Relaxed crystal structures

Li5NiO4 (Aea2), relaxed in r2SCAN:
{"group": "Aea2", "cell": {"a": 4.703, "b": 8.554, "c": 9.303}, "sites": [["Li", "4a", 0, 0, 0], ["Li", "8b", 0.0278, 0.2054, 0.2357], ["Li", "8b", 0.0522, 0.214, 0.4834], ["Ni", "4a", 0, 0, 0.726], ["O", "8b", 0.1665, 0.1398, 0.8561], ["O", "8b", 0.2298, 0.3704, 0.1137]]}

NiO2 (R-3m), relaxed in r2SCAN:
{"group": "R-3m", "cell": {"a": 2.777, "c": 13.832}, "sites": [["Ni", "3a", 0, 0, 0], ["O", "6c", 0, 0, 0.2654]]}

KNiO3 (P63/mmc), relaxed in r2SCAN:
{"group": "P6_3/mmc", "cell": {"a": 5.733, "c": 4.806}, "sites": [["K", "2d", "1/3", "2/3", 0.75], ["Ni", "2a", 0, 0, 0], ["O", "6h", 0.1398, 0.2796, 0.25]]}

CsNiO3 (P63/mmc), relaxed in r2SCAN:
{"group": "P6_3/mmc", "cell": {"a": 6.304, "c": 4.844}, "sites": [["Cs", "2d", "1/3", "2/3", 0.75], ["Ni", "2a", 0, 0, 0], ["O", "6h", 0.1268, 0.2536, 0.25]]}

NiO2 (Pnnm), relaxed in r2SCAN:
{"group": "Pnnm", "cell": {"a": 4.323, "b": 4.18, "c": 2.83}, "sites": [["Ni", "2a", 0, 0, 0], ["O", "4g", 0.3486, 0.2616, 0]]}

LiLa2NiO6 (R-3), relaxed in r2SCAN:
{"group": "R-3", "cell": {"a": 5.453, "c": 12.91}, "sites": [["La", "6c", 0, 0, 0.2503], ["Ni", "3a", 0, 0, 0], ["Li", "3b", 0, 0, 0.5], ["O", "18f", 0.1136, 0.3183, 0.0808]]}

LiY2NiO6 (P21/c), relaxed in r2SCAN:
{"group": "P2_1/n", "cell": {"a": 5.171, "b": 5.552, "c": 7.271, "beta": 89.25}, "sites": [["Y", "4e", 0.9782, 0.0807, 0.2486], ["Ni", "2b", 0.5, 0, 0], ["Li", "2c", 0.5, 0, 0.5], ["O", "4e", 0.0986, 0.4751, 0.2577], ["O", "4e", 0.6757, 0.2863, 0.0508], ["O", "4e", 0.2048, 0.182, 0.9526]]}

LiSr2NiO6 (Fm-3m), relaxed in r2SCAN:
{"group": "Fm-3m", "cell": {"a": 7.665}, "sites": [["Sr", "8c", 0.25, 0.25, 0.25], ["Ni", "4a", 0, 0, 0], ["Li", "4b", 0.5, 0.5, 0.5], ["O", "24e", 0.2386, 0, 0]]}

LiNiAc2O6 (Fm-3m), relaxed in r2SCAN:
{"group": "Fm-3m", "cell": {"a": 7.763}, "sites": [["Li", "4a", 0, 0, 0], ["Ni", "4b", 0.5, 0.5, 0.5], ["Ac", "8c", 0.25, 0.25, 0.25], ["O", "24e", 0.2609, 0, 0]]}

LiLa2NiO6 (R-3), relaxed in PBEsol:
{"group": "R-3", "cell": {"a": 5.415, "c": 12.817}, "sites": [["La", "6c", 0, 0, 0.2502], ["Ni", "3a", 0, 0, 0], ["Li", "3b", 0, 0, 0.5], ["O", "18f", 0.113, 0.3192, 0.0813]]}
